Relaxed point defects in MgBe3Te2Po2 (P-4m2)

Each is one defect in a periodic cell, named by the atoms that it adds and removes. Nearby atoms may have rearranged, and its site needn't be the most stable one. Unless it was free, the lattice is the bulk crystal's, which may come from another functional.

One interstitial H atom (Be24HMg8Po16Te16, charge +1), loosely relaxed in r2SCAN+rVV10:
65
Lattice="8.3308 8.3308 0 -8.3308 8.3308 0 0 0 12.1016" pbc="T T T"
Mg 4.181 8.309 0.007
Mg -4.146 12.463 0.009
Te -0.038 2.086 1.777
Te -4.123 6.211 1.758
Te 0.021 6.239 1.788
Te 4.181 6.218 1.793
Te -4.204 10.367 1.837
Te -0.015 10.404 1.788
Te 4.152 10.392 1.798
Te 0.016 14.571 1.786
Be 1.999 2.22 3.09
Be -2.058 6.228 3.127
Be 2.094 6.259 3.129
Be -2.08 10.404 3.148
Be 2.066 10.404 3.131
Be 6.225 10.419 3.138
Be -2.07 14.546 3.127
Be 2.12 14.483 3.057
Po -6.062 8.299 4.492
Po -2.074 4.158 4.596
Po 2.082 4.192 4.615
Po -2.028 8.315 4.586
Po 2.101 8.331 4.595
Po 6.242 8.312 4.576
Po -2.075 12.483 4.598
Po 2.096 12.485 4.6
H -7.222 7.584 5.784
Be -4.152 4.154 6.047
Be -0.009 4.17 6.049
Be 0.004 12.457 6.031
Be -4.049 8.319 6.09
Be 0.033 8.313 6.058
Be 4.166 8.326 6.054
Be 8.162 8.351 6.147
Be -4.151 12.486 6.051
Po 0.031 2.089 7.504
Po -4.149 6.234 7.495
Po 0.012 6.236 7.505
Po 4.163 6.24 7.492
Po -4.139 10.407 7.495
Po 0.023 10.396 7.497
Po 4.182 10.406 7.49
Po -0.004 14.51 7.548
Be -6.209 6.239 8.986
Be -2.07 6.247 8.97
Be 2.087 6.235 8.973
Be 6.176 6.259 9.01
Be -6.215 10.394 8.97
Be -2.061 10.403 8.962
Be 2.101 10.398 8.963
Be 6.251 10.407 8.958
Te 2.119 4.144 10.299
Te -2.05 4.156 10.286
Te -6.215 8.32 10.302
Te -2.051 8.33 10.303
Te 2.115 8.318 10.3
Te 6.267 8.337 10.311
Te -2.053 12.485 10.305
Te 2.117 12.48 10.299
Mg 0.027 4.173 12.081
Mg -8.3 8.32 12.092
Mg -4.135 8.312 12.09
Mg 0.033 8.323 12.096
Mg 4.204 12.448 12.08
Mg 0.037 12.484 12.097
